Relaxed structures from a DFT study of B on Ga's site next to interstitial N in GaN (P63mc)

They can include metastable forms and reference structures, such as a clean host or a free molecule. Learned potentials proposed many of the starting structures, and made any amorphous part.

A periodic cell (BGa149N151, charge +1, net moment 2 μB), relaxed in HSE06:
301
Lattice="15.9242 0 0 -7.9621 13.7908 0 0 0 15.534" pbc="T T T"
Ga 3.183 1.84 0
Ga 4.787 4.612 0.005
Ga 3.193 7.358 0.002
Ga 6.408 7.384 0.035
Ga 7.957 10.067 0.035
Ga -6.377 12.856 0.005
Ga -0.013 12.88 -0.001
Ga 6.371 12.864 0.002
N 5.411 9.747 1.767
N 0.003 1.836 1.948
N 9.523 1.872 1.947
N 1.597 4.597 1.948
N 11.155 4.588 1.95
N 9.595 7.332 1.946
N -3.173 7.353 1.95
N -1.637 10.124 1.948
N 3.174 1.846 1.955
N 12.738 1.834 1.955
N 6.351 1.861 1.952
N -1.585 4.593 1.952
N 7.952 4.627 1.951
N 4.794 4.667 1.96
N 0.004 7.359 1.955
N 3.184 7.378 1.959
N 6.477 7.549 2.039
N 7.848 9.924 2.039
N -4.808 10.107 1.951
N 1.497 10.138 1.953
N -6.422 12.822 1.96
N -3.213 12.877 1.952
N -0.032 12.89 1.954
N 3.116 12.942 1.953
N 6.35 12.861 1.959
N 4.413 10.324 2.272
Ga 1.583 0.898 2.587
Ga 4.766 0.927 2.589
Ga 7.94 0.94 2.59
Ga 14.345 0.937 2.592
Ga 11.106 0.986 2.595
Ga 0.007 3.674 2.589
Ga 3.199 3.697 2.587
Ga 6.366 3.701 2.59
Ga 9.545 3.703 2.589
Ga 12.747 3.677 2.59
Ga -1.588 6.43 2.59
Ga 1.584 6.416 2.592
Ga 11.174 6.42 2.59
Ga 4.823 6.525 2.599
Ga 8.004 6.454 2.6
B 6.618 9.05 2.581
Ga 9.56 9.149 2.6
Ga -3.212 9.19 2.589
Ga -0.078 9.197 2.595
Ga -4.799 11.944 2.59
Ga 7.908 11.868 2.599
Ga -1.621 11.962 2.59
Ga 1.547 11.979 2.603
Ga 2.918 9.118 2.691
Ga 4.71 12.222 2.691
N 6.404 9.174 4.21
N 1.59 0.913 4.538
N 4.773 0.922 4.541
N 7.955 0.927 4.542
N 11.138 0.93 4.547
N 14.333 0.922 4.541
N 0.004 3.676 4.54
N 3.189 3.684 4.538
N 6.37 3.685 4.539
N 9.555 3.684 4.541
N 12.744 3.675 4.542
N -1.588 6.434 4.542
N 1.591 6.434 4.542
N 7.981 6.432 4.542
N 11.161 6.428 4.541
N 4.78 6.453 4.537
N -3.19 9.191 4.541
N -0.014 9.197 4.547
N 9.567 9.18 4.542
N -4.783 11.949 4.539
N 7.949 11.941 4.537
N -1.602 11.955 4.542
N 3.141 9.18 4.586
N 1.581 11.959 4.551
N 4.767 11.998 4.586
Ga 6.386 7.381 5.102
Ga 4.802 10.099 5.053
Ga 7.949 10.087 5.102
Ga 0.004 1.84 5.181
Ga 3.182 1.841 5.175
Ga 6.362 1.846 5.179
Ga 9.544 1.85 5.185
Ga 12.739 1.841 5.183
Ga -1.589 4.595 5.18
Ga 1.593 4.593 5.181
Ga 4.782 4.605 5.171
Ga 7.963 4.598 5.181
Ga 11.152 4.593 5.181
Ga 3.18 7.335 5.202
Ga 9.573 7.345 5.182
Ga -3.179 7.353 5.181
Ga -0.002 7.355 5.184
Ga -4.777 10.113 5.181
Ga -1.607 10.117 5.185
Ga 1.558 10.131 5.215
Ga -6.374 12.864 5.171
Ga -3.195 12.875 5.179
Ga -0.018 12.882 5.184
Ga 3.153 12.893 5.215
Ga 6.385 12.886 5.202
N 4.796 10.103 7.041
N 0 1.838 7.132
N 3.181 1.841 7.128
N 6.366 1.842 7.131
N 9.552 1.841 7.135
N 12.74 1.836 7.134
N -1.589 4.596 7.132
N 1.593 4.598 7.132
N 4.779 4.601 7.123
N 7.961 4.597 7.129
N 11.149 4.594 7.133
N -3.181 7.355 7.133
N 0.003 7.356 7.134
N 3.184 7.351 7.138
N 6.374 7.374 7.071
N 9.563 7.35 7.126
N -4.778 10.114 7.129
N -1.595 10.115 7.135
N 7.949 10.1 7.07
N -6.372 12.868 7.122
N -3.19 12.874 7.131
N -0.007 12.876 7.135
N 6.373 12.874 7.138
N 1.586 10.12 7.151
N 3.176 12.874 7.15
Ga 4.789 6.441 7.744
Ga 7.962 6.442 7.741
Ga 3.198 9.199 7.738
Ga 6.369 9.195 7.742
Ga 9.55 9.192 7.741
Ga 4.78 11.938 7.738
Ga 7.964 11.94 7.744
Ga 1.592 0.916 7.766
Ga 4.774 0.922 7.767
Ga 7.957 0.924 7.771
Ga 11.145 0.927 7.777
Ga 14.333 0.922 7.775
Ga 0.002 3.677 7.77
Ga 3.188 3.68 7.766
Ga 6.368 3.68 7.766
Ga 9.554 3.681 7.77
Ga 12.742 3.677 7.769
Ga -1.59 6.434 7.769
Ga 1.591 6.433 7.775
Ga 11.153 6.433 7.769
Ga -3.188 9.193 7.77
Ga -0.007 9.192 7.777
Ga -4.78 11.952 7.766
Ga -1.599 11.955 7.771
Ga 1.581 11.959 7.782
N 1.593 0.916 9.721
N 4.776 0.921 9.72
N 7.96 0.921 9.723
N 11.148 0.921 9.726
N 14.333 0.917 9.725
N 0.004 3.676 9.723
N 3.188 3.679 9.721
N 6.369 3.68 9.72
N 9.556 3.678 9.721
N 12.743 3.675 9.721
N -1.589 6.434 9.721
N 1.596 6.436 9.725
N 4.783 6.436 9.699
N 7.965 6.436 9.696
N 11.15 6.434 9.721
N -3.184 9.193 9.721
N -0.001 9.193 9.726
N 3.192 9.197 9.702
N 6.371 9.193 9.699
N 9.556 9.192 9.696
N 4.778 11.944 9.702
N 7.965 11.947 9.699
N -4.779 11.951 9.72
N -1.595 11.953 9.723
N 1.589 11.954 9.73
Ga 7.963 4.6 10.35
Ga 6.375 7.346 10.329
Ga 3.194 7.355 10.342
Ga 9.555 7.355 10.344
Ga -4.779 10.111 10.35
Ga 1.594 10.112 10.347
Ga 4.78 10.112 10.343
Ga 7.973 10.114 10.329
Ga 3.187 12.871 10.347
Ga 6.375 12.864 10.342
Ga 0.003 1.837 10.358
Ga 3.185 1.839 10.356
Ga 6.367 1.842 10.356
Ga 9.553 1.84 10.357
Ga 12.742 1.839 10.359
Ga -1.589 4.596 10.356
Ga 1.596 4.596 10.358
Ga 4.779 4.601 10.354
Ga 11.15 4.595 10.355
Ga -3.182 7.354 10.355
Ga 0.002 7.354 10.359
Ga -1.595 10.115 10.358
Ga -6.372 12.868 10.354
Ga -3.188 12.873 10.356
Ga -0.005 12.875 10.36
N 0.002 1.836 12.313
N 3.183 1.84 12.312
N 6.367 1.842 12.31
N 9.554 1.838 12.311
N 12.743 1.835 12.312
N -1.588 4.595 12.31
N 1.596 4.597 12.313
N 4.779 4.606 12.314
N 7.965 4.598 12.306
N 11.152 4.593 12.307
N 6.379 7.336 12.278
N -3.179 7.353 12.307
N 0.006 7.355 12.312
N 3.195 7.353 12.307
N 9.557 7.354 12.304
N -4.777 10.11 12.306
N -1.592 10.115 12.311
N 1.594 10.113 12.307
N 4.785 10.109 12.311
N 7.983 10.115 12.278
N -6.376 12.865 12.314
N -3.189 12.872 12.31
N -0.002 12.873 12.313
N 3.186 12.871 12.307
N 6.377 12.864 12.307
Ga 1.594 0.915 12.947
Ga 4.776 0.921 12.944
Ga 7.959 0.923 12.944
Ga 11.146 0.923 12.941
Ga 14.336 0.916 12.942
Ga 0.003 3.676 12.943
Ga 3.19 3.679 12.947
Ga 6.372 3.681 12.943
Ga 9.557 3.679 12.941
Ga 12.744 3.676 12.943
Ga -1.588 6.433 12.943
Ga 1.597 6.435 12.942
Ga 7.969 6.433 12.945
Ga 11.153 6.433 12.937
Ga -3.184 9.191 12.941
Ga -0.003 9.193 12.941
Ga 3.176 9.187 12.921
Ga 6.409 9.171 12.863
Ga 9.56 9.19 12.945
Ga -4.779 11.949 12.943
Ga -1.597 11.954 12.944
Ga 1.589 11.954 12.941
Ga 4.779 11.963 12.921
Ga 4.792 6.442 12.953
Ga 7.964 11.936 12.953
N 6.432 9.158 14.798
N 1.592 0.907 14.904
N 4.774 0.922 14.898
N 7.957 0.925 14.899
N 11.146 0.918 14.897
N 14.332 0.906 14.901
N 0.006 3.674 14.898
N 3.195 3.685 14.904
N 6.371 3.686 14.898
N 9.557 3.681 14.895
N 12.746 3.672 14.898
N -1.583 6.433 14.898
N 1.605 6.443 14.901
N 7.969 6.439 14.907
N 11.16 6.429 14.89
N 4.806 6.465 14.927
N -3.186 9.191 14.895
N 0.001 9.196 14.897
N 3.194 9.202 14.907
N 9.555 9.187 14.907
N -4.783 11.948 14.898
N 4.775 11.94 14.907
N 7.952 11.913 14.927
N -1.599 11.955 14.899
N 1.587 11.956 14.9
Ga 4.85 10.072 15.284
Ga 0.003 1.835 15.528
Ga 6.363 1.846 15.532
Ga 9.548 1.845 15.528
Ga 12.74 1.836 15.532
Ga -1.587 4.594 15.532
Ga 1.597 4.597 15.528
Ga 7.966 4.599 15.531
Ga 11.154 4.592 15.53
Ga 9.576 7.343 15.531
Ga -3.177 7.352 15.53
Ga 0.003 7.357 15.532
Ga -4.777 10.11 15.531
Ga -1.601 10.116 15.528
Ga 1.581 10.124 15.532
Ga -3.194 12.874 15.532
Ga 3.17 12.876 15.532

A periodic cell (BGa149N151, net moment 1 μB), relaxed in HSE06:
301
Lattice="15.9242 0 0 -7.9621 13.7908 0 0 0 15.534" pbc="T T T"
Ga 9.577 1.841 0.004
Ga 12.745 1.873 0.032
Ga 1.545 4.491 0.027
Ga -1.62 4.573 0.032
Ga 7.953 4.6 0
Ga 11.124 4.609 0.011
Ga -3.177 7.332 0.004
Ga 0.004 7.328 0.009
Ga 3.171 7.33 0
Ga 6.361 7.359 0
Ga 9.546 7.359 0
Ga -1.572 10.092 -0.001
Ga 1.605 10.105 0.003
Ga 4.791 10.136 0
Ga 0.028 12.862 -0.001
Ga 3.209 12.88 0.009
Ga 6.437 12.963 0.027
N 1.039 1.237 0.179
B -0.261 1.988 0.179
N -0.275 1.996 1.825
N 3.209 1.846 1.92
N 6.365 1.837 1.949
N 4.763 4.6 1.947
N -4.779 10.116 1.949
N 7.951 10.122 1.947
N -6.364 12.844 1.921
N -3.179 12.867 1.94
N 9.528 1.846 1.956
N 12.655 1.864 1.973
N 1.564 4.585 1.967
N 7.944 4.604 1.953
N 11.113 4.615 1.962
N -1.657 4.655 1.973
N -3.205 7.373 1.956
N -0.008 7.356 1.96
N 3.174 7.352 1.952
N 6.357 7.361 1.952
N 9.539 7.366 1.953
N -1.591 10.11 1.952
N 1.592 10.112 1.955
N 4.773 10.122 1.952
N 0.002 12.87 1.952
N 3.179 12.876 1.96
N 6.365 12.9 1.967
Ga 1.465 0.991 2.292
Ga 4.769 0.912 2.588
Ga 7.95 0.918 2.592
Ga 11.105 0.923 2.604
Ga 14.249 0.958 2.594
Ga -0.076 3.729 2.595
Ga 3.17 3.674 2.583
Ga 6.355 3.677 2.585
Ga 9.533 3.683 2.595
Ga 12.701 3.699 2.606
Ga 1.583 6.43 2.589
Ga 4.768 6.436 2.588
Ga 7.949 6.442 2.589
Ga -1.617 6.469 2.604
Ga 11.13 6.45 2.595
Ga -3.191 9.204 2.592
Ga 0.001 9.193 2.593
Ga 3.184 9.193 2.588
Ga 6.363 9.2 2.588
Ga 9.546 9.205 2.585
Ga -1.589 11.949 2.585
Ga 1.593 11.949 2.593
Ga -4.776 11.961 2.588
Ga 4.776 11.961 2.589
Ga 7.957 11.965 2.583
N 1.546 0.945 4.405
N 4.765 0.919 4.534
N 7.951 0.92 4.544
N 14.304 0.931 4.541
N -0.025 3.694 4.542
N 3.172 3.682 4.531
N 6.358 3.679 4.538
N 9.541 3.681 4.548
N 1.584 6.439 4.543
N 4.769 6.437 4.542
N 7.953 6.44 4.542
N 11.136 6.444 4.548
N -3.192 9.202 4.544
N -0.002 9.195 4.546
N 3.183 9.194 4.543
N 6.364 9.198 4.542
N 9.546 9.201 4.538
N -4.784 11.961 4.534
N -1.594 11.952 4.538
N 1.589 11.952 4.546
N 4.77 11.956 4.543
N 7.951 11.959 4.531
N 11.128 0.921 4.556
N 12.719 3.688 4.557
N -1.604 6.45 4.556
Ga -0.008 1.842 5.142
Ga 3.138 1.827 5.117
Ga -6.384 12.916 5.117
Ga 6.355 1.841 5.172
Ga 9.54 1.842 5.187
Ga 12.719 1.849 5.188
Ga -1.612 4.607 5.188
Ga 1.578 4.598 5.169
Ga 4.764 4.595 5.173
Ga 7.949 4.601 5.178
Ga 11.13 4.605 5.188
Ga -3.196 7.364 5.187
Ga -0.005 7.357 5.186
Ga 3.177 7.355 5.18
Ga 6.361 7.359 5.178
Ga 9.544 7.363 5.178
Ga -4.787 10.123 5.172
Ga -1.595 10.115 5.178
Ga 1.591 10.113 5.181
Ga 4.772 10.118 5.18
Ga 7.956 10.124 5.173
Ga -3.189 12.872 5.168
Ga -0.003 12.871 5.178
Ga 3.18 12.874 5.186
Ga 6.361 12.882 5.169
N -0.005 1.841 7.11
N 3.173 1.836 7.093
N 6.368 1.84 7.124
N 9.551 1.84 7.139
N 12.732 1.844 7.14
N -1.602 4.599 7.14
N 1.584 4.597 7.124
N 4.77 4.596 7.127
N 7.956 4.599 7.131
N 11.14 4.6 7.142
N -3.189 7.355 7.139
N -0.002 7.352 7.14
N 3.179 7.354 7.135
N 6.363 7.358 7.132
N 9.548 7.358 7.131
N -4.78 10.113 7.125
N -1.591 10.111 7.131
N 1.593 10.112 7.135
N 4.774 10.117 7.135
N 7.958 10.118 7.127
N -6.374 12.882 7.093
N -3.182 12.869 7.119
N 0.002 12.87 7.131
N 3.186 12.873 7.14
N 6.365 12.877 7.124
Ga 1.586 0.922 7.745
Ga 4.769 0.92 7.738
Ga 3.175 3.672 7.749
Ga -4.783 11.957 7.738
Ga 7.96 11.962 7.749
Ga 7.959 0.918 7.765
Ga 11.146 0.922 7.777
Ga 14.329 0.924 7.758
Ga -0.006 3.676 7.758
Ga 6.363 3.678 7.761
Ga 9.548 3.68 7.771
Ga 12.734 3.679 7.781
Ga -1.596 6.434 7.777
Ga 1.59 6.429 7.774
Ga 4.772 6.435 7.767
Ga 7.956 6.438 7.766
Ga 11.141 6.439 7.771
Ga -3.186 9.195 7.765
Ga 0.001 9.191 7.77
Ga 3.185 9.193 7.772
Ga 6.367 9.197 7.767
Ga 9.55 9.197 7.761
Ga -1.591 11.95 7.761
Ga 1.594 11.951 7.77
Ga 4.781 11.956 7.774
N 1.598 0.915 9.707
N 4.789 0.914 9.694
N 7.972 0.915 9.717
N 11.158 0.921 9.733
N 14.335 0.922 9.716
N -0.001 3.672 9.716
N 3.18 3.678 9.71
N 6.369 3.677 9.715
N 9.554 3.677 9.724
N 12.743 3.675 9.739
N -1.589 6.424 9.733
N 1.593 6.421 9.733
N 4.776 6.434 9.722
N 7.96 6.436 9.72
N 11.146 6.435 9.724
N -3.178 9.186 9.718
N 0.007 9.185 9.724
N 3.19 9.19 9.728
N 6.37 9.194 9.722
N 9.554 9.193 9.715
N -4.768 11.943 9.694
N -1.581 11.944 9.714
N 1.602 11.948 9.724
N 4.79 11.957 9.733
N 7.959 11.955 9.71
Ga 0.002 1.837 10.341
Ga 3.202 1.836 10.322
Ga 6.379 1.836 10.341
Ga 4.775 4.593 10.349
Ga -4.771 10.105 10.341
Ga 7.963 10.116 10.349
Ga -6.36 12.856 10.322
Ga -3.176 12.865 10.332
Ga 9.562 1.838 10.358
Ga 12.753 1.836 10.379
Ga -1.584 4.585 10.379
Ga 1.583 4.58 10.373
Ga 7.961 4.597 10.355
Ga 11.147 4.596 10.362
Ga -3.182 7.347 10.358
Ga 0.003 7.346 10.364
Ga 3.183 7.349 10.363
Ga 6.368 7.355 10.355
Ga 9.553 7.355 10.355
Ga -1.585 10.106 10.353
Ga 1.597 10.109 10.36
Ga 4.781 10.117 10.363
Ga 0.009 12.867 10.353
Ga 3.193 12.871 10.364
Ga 6.378 12.887 10.373
N 0.023 1.824 12.296
N 3.224 1.83 12.272
N 6.395 1.836 12.293
N 9.574 1.838 12.311
N 12.772 1.834 12.343
N -1.573 4.569 12.343
N 1.57 4.56 12.344
N 4.776 4.591 12.305
N 7.962 4.597 12.308
N 11.148 4.595 12.314
N -3.176 7.337 12.311
N 0.006 7.34 12.317
N 3.178 7.343 12.319
N 6.367 7.355 12.309
N 9.554 7.353 12.308
N -4.763 10.091 12.293
N -1.579 10.099 12.306
N 1.601 10.107 12.313
N 4.783 10.123 12.319
N 7.966 10.116 12.305
N -6.343 12.84 12.272
N -3.162 12.857 12.287
N 0.018 12.865 12.306
N 3.2 12.872 12.318
N 6.39 12.908 12.344
Ga 1.622 0.901 12.824
Ga 4.813 0.904 12.915
Ga 7.984 0.914 12.939
Ga 3.189 3.66 12.935
Ga 6.372 3.672 12.938
Ga 9.555 3.677 12.947
Ga 4.777 6.43 12.943
Ga 7.961 6.435 12.944
Ga 11.147 6.434 12.947
Ga -3.17 9.176 12.939
Ga 0.012 9.179 12.948
Ga 6.374 9.195 12.943
Ga 9.56 9.193 12.939
Ga -4.747 11.928 12.915
Ga -1.571 11.938 12.937
Ga 1.61 11.947 12.948
Ga 7.978 11.956 12.935
Ga 11.167 0.92 12.954
Ga 14.382 0.958 13.027
Ga -0.009 3.613 13.027
Ga 12.735 3.679 12.964
Ga -1.584 6.416 12.954
Ga 1.589 6.408 12.96
Ga 3.192 9.189 12.95
Ga 4.799 11.967 12.96
N 1.852 0.769 14.744
N 4.877 0.885 14.866
N 8.003 0.909 14.891
N 11.179 0.925 14.905
N 3.18 3.646 14.889
N 6.366 3.672 14.894
N 9.544 3.679 14.9
N 12.707 3.695 14.912
N -1.583 6.404 14.905
N 1.576 6.36 14.915
N 4.773 6.429 14.895
N 7.955 6.439 14.897
N 11.139 6.442 14.9
N -3.156 9.162 14.891
N 0.02 9.169 14.901
N 3.198 9.185 14.904
N 6.372 9.199 14.895
N 9.557 9.198 14.894
N -4.699 11.881 14.866
N -1.553 11.928 14.89
N 1.623 11.945 14.901
N 4.834 12.002 14.915
N 7.987 11.97 14.889
N 14.471 1.1 15.027
N -0.087 3.465 15.027
Ga 3.36 1.84 15.531
Ga 6.428 1.833 15.532
Ga 4.771 4.596 15.53
Ga -4.744 10.064 15.532
Ga 7.959 10.117 15.53
Ga -6.284 12.717 15.531
Ga -3.14 12.844 15.524

A periodic cell (BGa149N151, charge -1), relaxed in HSE06:
301
Lattice="15.9242 0 0 -7.9621 13.7908 0 0 0 15.534" pbc="T T T"
Ga 6.418 1.831 -0.001
Ga 9.574 1.842 0.004
Ga 12.746 1.873 0.026
Ga 1.535 4.469 0.023
Ga -1.618 4.572 0.026
Ga 7.949 4.601 0
Ga 11.122 4.611 0.011
Ga -3.178 7.335 0.004
Ga 0.004 7.325 0.007
Ga 3.168 7.326 -0.001
Ga 6.359 7.361 -0.001
Ga 9.544 7.363 0
Ga -4.747 10.075 -0.001
Ga 1.605 10.105 0.002
Ga 4.793 10.141 -0.002
Ga 3.212 12.882 0.007
Ga 6.451 12.985 0.023
B -0.216 1.962 0.209
N 1.033 1.237 0.256
N -0.309 2.016 1.841
N 3.24 1.848 1.921
N 4.765 4.602 1.947
N 7.951 10.12 1.947
N -6.35 12.818 1.922
N -3.172 12.863 1.94
N 6.376 1.838 1.951
N 9.527 1.847 1.956
N 12.645 1.865 1.971
N 1.566 4.583 1.967
N 7.944 4.605 1.953
N 11.111 4.617 1.962
N -1.663 4.664 1.971
N -3.206 7.373 1.956
N -0.007 7.356 1.96
N 3.174 7.353 1.952
N 6.357 7.362 1.952
N 9.538 7.366 1.953
N -4.774 10.107 1.951
N -1.588 10.108 1.952
N 1.593 10.112 1.955
N 4.773 10.122 1.952
N 0.006 12.869 1.952
N 3.18 12.876 1.96
N 6.367 12.9 1.967
Ga 1.461 0.994 2.186
Ga 4.773 0.912 2.581
Ga 7.951 0.918 2.591
Ga 11.104 0.924 2.602
Ga 14.245 0.958 2.592
Ga -0.078 3.732 2.592
Ga 3.171 3.66 2.575
Ga 6.353 3.676 2.582
Ga 9.532 3.684 2.593
Ga 12.703 3.698 2.601
Ga 1.584 6.424 2.584
Ga 4.767 6.434 2.586
Ga 7.949 6.443 2.587
Ga -1.618 6.47 2.602
Ga 11.13 6.451 2.593
Ga -3.189 9.203 2.591
Ga 0.003 9.192 2.591
Ga 3.186 9.193 2.585
Ga 6.365 9.202 2.586
Ga 9.547 9.208 2.582
Ga -1.588 11.949 2.582
Ga 1.595 11.949 2.591
Ga -4.774 11.958 2.581
Ga 4.782 11.964 2.584
Ga 7.969 11.972 2.575
N 1.549 0.944 4.403
N 4.77 0.917 4.534
N 7.953 0.919 4.546
N 14.3 0.93 4.543
N -0.026 3.698 4.543
N 3.174 3.683 4.529
N 6.359 3.679 4.538
N 9.541 3.681 4.549
N 1.585 6.439 4.541
N 4.77 6.437 4.541
N 7.953 6.44 4.542
N 11.136 6.445 4.549
N -3.19 9.201 4.546
N -0.001 9.194 4.546
N 3.183 9.194 4.542
N 6.364 9.198 4.541
N 9.547 9.201 4.538
N -4.779 11.958 4.535
N -1.591 11.95 4.537
N 1.591 11.951 4.546
N 4.77 11.955 4.541
N 7.951 11.958 4.53
N 11.127 0.921 4.556
N 12.719 3.689 4.555
N -1.604 6.451 4.556
Ga 0 1.838 5.128
Ga 3.134 1.822 5.104
Ga -6.381 12.923 5.104
Ga 6.354 1.839 5.17
Ga 9.54 1.842 5.186
Ga 12.721 1.848 5.186
Ga -1.61 4.606 5.186
Ga 1.579 4.595 5.165
Ga 4.762 4.593 5.17
Ga 7.948 4.601 5.177
Ga 11.131 4.605 5.186
Ga -3.195 7.364 5.186
Ga -0.004 7.356 5.183
Ga 3.177 7.354 5.177
Ga 6.36 7.36 5.176
Ga 9.544 7.364 5.177
Ga -4.786 10.125 5.17
Ga -1.594 10.114 5.177
Ga 1.592 10.113 5.18
Ga 4.774 10.119 5.177
Ga 7.958 10.127 5.17
Ga -3.188 12.872 5.164
Ga -0.003 12.871 5.177
Ga 3.182 12.874 5.183
Ga 6.364 12.883 5.165
N -0.006 1.841 7.104
N 3.175 1.836 7.089
N 6.369 1.841 7.124
N 9.551 1.841 7.14
N 12.731 1.845 7.139
N -1.602 4.6 7.139
N 1.584 4.597 7.122
N 4.771 4.597 7.125
N 7.956 4.6 7.131
N 11.14 4.6 7.141
N -3.189 7.355 7.14
N -0.002 7.352 7.139
N 3.179 7.355 7.134
N 6.363 7.358 7.131
N 9.548 7.358 7.131
N -4.78 10.111 7.124
N -1.591 10.111 7.131
N 1.593 10.112 7.135
N 4.774 10.117 7.134
N 7.958 10.117 7.125
N -6.373 12.88 7.089
N -3.18 12.868 7.117
N 0.002 12.87 7.131
N 3.186 12.873 7.139
N 6.365 12.877 7.122
Ga 1.586 0.922 7.737
Ga 4.768 0.921 7.735
Ga 3.175 3.67 7.745
Ga -4.784 11.958 7.735
Ga 7.963 11.964 7.745
Ga 7.959 0.919 7.765
Ga 11.147 0.922 7.777
Ga 14.333 0.925 7.756
Ga -0.005 3.672 7.756
Ga 6.362 3.678 7.76
Ga 9.547 3.68 7.771
Ga 12.734 3.68 7.78
Ga -1.595 6.433 7.777
Ga 1.59 6.427 7.773
Ga 4.772 6.434 7.766
Ga 7.956 6.438 7.766
Ga 11.14 6.439 7.771
Ga -3.187 9.196 7.765
Ga 0.001 9.191 7.77
Ga 3.185 9.193 7.772
Ga 6.368 9.198 7.766
Ga 9.55 9.199 7.76
Ga -1.592 11.951 7.761
Ga 1.595 11.951 7.77
Ga 4.782 11.957 7.773
N 1.598 0.915 9.697
N 4.789 0.913 9.69
N 7.971 0.916 9.717
N 11.157 0.921 9.732
N 14.337 0.924 9.713
N -0.002 3.67 9.713
N 3.179 3.678 9.705
N 6.368 3.677 9.713
N 9.553 3.678 9.723
N 12.741 3.676 9.736
N -1.59 6.425 9.732
N 1.593 6.422 9.73
N 4.775 6.434 9.72
N 7.959 6.436 9.72
N 11.145 6.436 9.724
N -3.178 9.187 9.717
N 0.007 9.186 9.724
N 3.19 9.19 9.727
N 6.369 9.195 9.72
N 9.554 9.194 9.713
N -4.767 11.944 9.69
N -1.582 11.945 9.714
N 1.602 11.949 9.724
N 4.789 11.958 9.73
N 7.958 11.955 9.705
Ga 3.2 1.835 10.323
Ga 6.375 1.835 10.342
Ga 4.772 4.592 10.349
Ga -4.772 10.109 10.342
Ga 7.963 10.119 10.349
Ga -6.359 12.859 10.323
Ga -3.179 12.867 10.335
Ga 0.008 1.834 10.351
Ga 9.561 1.839 10.359
Ga 12.754 1.836 10.378
Ga -1.583 4.584 10.378
Ga 1.582 4.578 10.373
Ga 7.959 4.597 10.356
Ga 11.147 4.596 10.362
Ga -3.182 7.348 10.359
Ga 0.003 7.346 10.365
Ga 3.182 7.348 10.364
Ga 6.367 7.356 10.356
Ga 9.552 7.357 10.356
Ga -1.587 10.107 10.355
Ga 1.597 10.11 10.361
Ga 4.781 10.118 10.364
Ga 0.007 12.868 10.355
Ga 3.194 12.872 10.365
Ga 6.38 12.889 10.373
N 0.03 1.821 12.301
N 3.226 1.832 12.261
N 6.394 1.837 12.292
N 9.572 1.84 12.31
N 12.769 1.837 12.336
N -1.576 4.571 12.336
N 1.569 4.562 12.338
N 4.775 4.592 12.302
N 7.961 4.598 12.308
N 11.145 4.597 12.313
N -3.177 7.338 12.31
N 0.006 7.34 12.317
N 3.177 7.344 12.319
N 6.366 7.357 12.309
N 9.552 7.355 12.308
N -4.764 10.092 12.292
N -1.58 10.1 12.307
N 1.6 10.108 12.313
N 4.782 10.124 12.319
N 7.965 10.116 12.302
N -6.344 12.838 12.261
N -3.164 12.859 12.287
N 0.016 12.866 12.307
N 3.2 12.873 12.317
N 6.388 12.909 12.338
Ga 1.63 0.897 12.87
Ga 4.806 0.907 12.927
Ga 7.98 0.916 12.941
Ga 3.185 3.656 12.936
Ga 6.369 3.671 12.94
Ga 9.553 3.678 12.948
Ga 4.775 6.428 12.945
Ga 7.959 6.437 12.945
Ga 11.145 6.436 12.948
Ga -3.173 9.179 12.942
Ga 0.011 9.18 12.949
Ga 6.374 9.198 12.945
Ga 9.559 9.196 12.94
Ga -4.753 11.932 12.927
Ga -1.576 11.942 12.94
Ga 1.609 11.949 12.949
Ga 7.98 11.961 12.936
Ga 11.167 0.922 12.954
Ga 14.383 0.961 13.035
Ga -0.011 3.611 13.035
Ga 12.735 3.679 12.964
Ga -1.585 6.415 12.954
Ga 1.588 6.404 12.964
Ga 3.192 9.189 12.952
Ga 4.802 11.971 12.964
N 1.906 0.739 14.742
N 4.883 0.89 14.87
N 8.003 0.911 14.892
N 11.17 0.927 14.903
N 3.18 3.656 14.882
N 6.366 3.674 14.894
N 9.541 3.681 14.9
N 12.698 3.701 14.91
N -1.588 6.41 14.904
N 1.575 6.36 14.916
N 4.773 6.429 14.896
N 7.953 6.44 14.898
N 11.136 6.445 14.9
N -3.158 9.161 14.892
N 0.02 9.17 14.902
N 3.198 9.185 14.905
N 6.373 9.2 14.896
N 9.555 9.198 14.894
N -4.7 11.874 14.87
N -1.554 11.929 14.891
N 1.622 11.946 14.902
N 4.833 12.003 14.916
N 7.978 11.966 14.882
N 14.446 1.1 15.014
N -0.1 3.486 15.015
Ga 3.297 1.826 15.506
Ga 4.763 4.589 15.53
Ga -1.575 10.094 15.531
Ga 7.961 10.129 15.53
Ga -6.304 12.781 15.507
Ga -3.151 12.851 15.519
Ga 0.025 12.864 15.531
